Relaxed surfaces of W2CoB2 (Immm)

Miller indices refer to the conventional cell with roughly a = 7.1 Å, b = 4.5 Å, c = 3.2 Å. A slab's termination, or an adsorbate's site, needn't be the most stable one. Unless it was free, the lattice is the bulk crystal's, which may come from another functional.

A (211) slab (8 B, 4 Co and 8 W atoms), relaxed in RPBE:
20
Lattice="4.5339 0 0 -1.1933 5.4659 0 0 0 21.9525" pbc="T T F"
B 3.41 3.479 7.434
B -0.017 2.132 7.67
Co 0.056 0.056 7.813
W 2.308 1.498 7.774
W 1.171 4.072 8.057
B 1.248 0.077 9.48
W 3.388 3.55 9.736
Co 1.097 2.117 9.899
W 3.421 0.719 10.119
B 1.042 4.16 10.357
B 2.345 2.199 11.595
W 1.16 0.174 11.833
Co 2.291 4.243 12.054
W 0 2.809 12.217
B 3.332 0.817 12.472
W 2.217 2.287 13.895
Co -0.009 0.837 14.14
W 1.079 4.861 14.178
B 3.404 4.228 14.283
B -0.023 2.881 14.519

A (211) slab with H added as an adsorbate (16 B, 8 Co, 1 H and 16 W atoms), relaxed in RPBE with the first 20 atoms held:
41
Lattice="3.3406 5.4659 0 -5.7273 5.4659 0 0 0 21.9525" pbc="T T F"
B -1.124 3.479 6.184
B -2.317 8.944 6.184
B -0.017 2.132 6.42
B -1.21 7.598 6.42
W -3.419 6.964 6.524
W 1.115 6.964 6.524
Co -5.671 5.522 6.563
Co -1.137 5.522 6.563
W -3.363 4.072 6.807
W 1.171 4.072 6.807
B -4.479 5.543 8.23
B 0.055 5.543 8.23
W -1.146 3.55 8.486
W -2.34 9.016 8.486
Co 1.097 2.117 8.649
Co -0.096 7.582 8.649
W -2.307 6.185 8.869
W 2.227 6.185 8.869
B -3.492 4.16 9.107
B 1.042 4.16 9.107
B -3.383 7.663 10.343
B -2.187 2.201 10.351
W -4.568 5.639 10.599
W -0.027 5.645 10.584
Co -2.24 4.247 10.799
Co 2.29 4.242 10.801
W -0.003 2.811 10.972
W -1.195 8.278 10.965
B -2.389 6.286 11.222
B 2.154 6.287 11.211
W -3.493 7.755 12.64
W -2.318 2.287 12.658
Co 0.006 0.867 12.926
W -3.431 4.847 12.923
W 1.085 4.871 12.939
Co -1.204 6.308 12.884
B -2.3 9.695 12.932
B -1.104 4.231 12.981
B 0.036 2.92 13.247
B -1.21 8.352 13.267
H 1.827 6.394 13.894

A (211) slab with H added as an adsorbate (16 B, 8 Co, 1 H and 16 W atoms), relaxed in RPBE with the first 20 atoms held:
41
Lattice="3.3406 5.4659 0 -5.7273 5.4659 0 0 0 21.9525" pbc="T T F"
B -1.124 3.479 6.184
B -2.317 8.944 6.184
B -0.017 2.132 6.42
B -1.21 7.598 6.42
W -3.419 6.964 6.524
W 1.115 6.964 6.524
Co -5.671 5.522 6.563
Co -1.137 5.522 6.563
W -3.363 4.072 6.807
W 1.171 4.072 6.807
B -4.479 5.543 8.23
B 0.055 5.543 8.23
W -1.146 3.55 8.486
W -2.34 9.016 8.486
Co 1.097 2.117 8.649
Co -0.096 7.582 8.649
W -2.307 6.185 8.869
W 2.227 6.185 8.869
B -3.492 4.16 9.107
B 1.042 4.16 9.107
B -2.184 2.202 10.348
B -3.385 7.659 10.352
W -4.568 5.639 10.586
W -0.024 5.642 10.588
Co -2.245 4.249 10.8
Co 2.291 4.237 10.79
W 0 2.809 10.966
W -1.196 8.283 10.967
B -2.394 6.287 11.229
B 2.156 6.278 11.236
W -2.302 2.292 12.646
W -3.508 7.753 12.661
Co -0.016 0.855 12.931
W -3.444 4.85 12.938
W 1.071 4.862 12.908
Co -1.182 6.315 12.883
B -2.314 9.683 12.883
B -1.146 4.251 13.04
B -0.048 2.918 13.263
B -1.199 8.351 13.256
H -4.181 6.389 13.872

A (211) slab with N added as an adsorbate (16 B, 8 Co, 1 N and 16 W atoms), relaxed in RPBE with the first 20 atoms held:
41
Lattice="3.3406 5.4659 0 -5.7273 5.4659 0 0 0 21.9525" pbc="T T F"
B -1.124 3.479 6.184
B -2.317 8.944 6.184
B -0.017 2.132 6.42
B -1.21 7.598 6.42
W -3.419 6.964 6.524
W 1.115 6.964 6.524
Co -5.671 5.522 6.563
Co -1.137 5.522 6.563
W -3.363 4.072 6.807
W 1.171 4.072 6.807
B -4.479 5.543 8.23
B 0.055 5.543 8.23
W -1.146 3.55 8.486
W -2.34 9.016 8.486
Co 1.097 2.117 8.649
Co -0.096 7.582 8.649
W -2.307 6.185 8.869
W 2.227 6.185 8.869
B -3.492 4.16 9.107
B 1.042 4.16 9.107
B -2.187 2.217 10.348
B -3.392 7.66 10.344
W -4.58 5.641 10.59
W -0.018 5.644 10.575
Co 2.285 4.231 10.769
Co -2.235 4.273 10.828
W -0.002 2.796 10.975
W -1.201 8.283 10.952
B -2.428 6.308 11.212
B 2.171 6.264 11.24
W -2.301 2.254 12.648
W -3.52 7.746 12.721
B -2.317 9.68 12.705
Co -1.163 6.282 12.81
W 1.06 4.856 12.897
Co 0.004 0.877 12.99
B -1.17 4.235 12.999
W -3.483 4.845 13.017
B -1.187 8.322 13.219
B -0.105 2.937 13.28
N -3.957 6.387 14.047

A (211) slab with N added as an adsorbate (16 B, 8 Co, 1 N and 16 W atoms), relaxed in RPBE with the first 20 atoms held:
41
Lattice="3.3406 5.4659 0 -5.7273 5.4659 0 0 0 21.9525" pbc="T T F"
B -1.124 3.479 6.184
B -2.317 8.944 6.184
B -0.017 2.132 6.42
B -1.21 7.598 6.42
W -3.419 6.964 6.524
W 1.115 6.964 6.524
Co -5.671 5.522 6.563
Co -1.137 5.522 6.563
W -3.363 4.072 6.807
W 1.171 4.072 6.807
B -4.479 5.543 8.23
B 0.055 5.543 8.23
W -1.146 3.55 8.486
W -2.34 9.016 8.486
Co 1.097 2.117 8.649
Co -0.096 7.582 8.649
W -2.307 6.185 8.869
W 2.227 6.185 8.869
B -3.492 4.16 9.107
B 1.042 4.16 9.107
B -2.184 2.208 10.336
B -3.388 7.67 10.348
W -0.033 5.639 10.611
W -4.557 5.653 10.591
Co 2.304 4.249 10.793
Co -2.236 4.259 10.805
W 0.013 2.808 10.96
W -1.19 8.276 10.97
B -2.377 6.3 11.198
B 2.166 6.284 11.207
W -2.285 2.268 12.634
W -3.465 7.765 12.724
B -1.065 4.231 12.83
Co -0.028 0.858 12.872
W 1.122 4.874 12.917
B -2.253 9.706 12.867
W -3.388 4.867 13.004
Co -1.207 6.355 12.952
B -0.015 2.907 13.249
B -1.089 8.398 13.24
N -3.015 6.418 14.061

A (211) slab with N added as an adsorbate (16 B, 8 Co, 1 N and 16 W atoms), relaxed in RPBE with the first 20 atoms held:
41
Lattice="3.3406 5.4659 0 -5.7273 5.4659 0 0 0 21.9525" pbc="T T F"
B -1.124 3.479 6.184
B -2.317 8.944 6.184
B -0.017 2.132 6.42
B -1.21 7.598 6.42
W -3.419 6.964 6.524
W 1.115 6.964 6.524
Co -5.671 5.522 6.563
Co -1.137 5.522 6.563
W -3.363 4.072 6.807
W 1.171 4.072 6.807
B -4.479 5.543 8.23
B 0.055 5.543 8.23
W -1.146 3.55 8.486
W -2.34 9.016 8.486
Co 1.097 2.117 8.649
Co -0.096 7.582 8.649
W -2.307 6.185 8.869
W 2.227 6.185 8.869
B -3.492 4.16 9.107
B 1.042 4.16 9.107
B -2.195 2.194 10.342
B -3.395 7.678 10.355
W -0.049 5.642 10.566
W -4.56 5.652 10.594
Co -2.252 4.235 10.79
Co 2.284 4.269 10.838
W 0.008 2.824 10.984
W -1.206 8.268 10.958
B -2.375 6.275 11.206
B 2.121 6.315 11.184
W -2.316 2.284 12.649
B -1.122 4.249 12.678
W -3.49 7.719 12.715
Co -0.064 0.796 12.835
B -2.226 9.677 12.758
W -3.416 4.876 12.915
Co -1.172 6.337 12.882
W 1.098 4.853 12.998
B -1.166 8.361 13.261
B -0.127 2.805 13.397
N 1.05 3.24 14.164
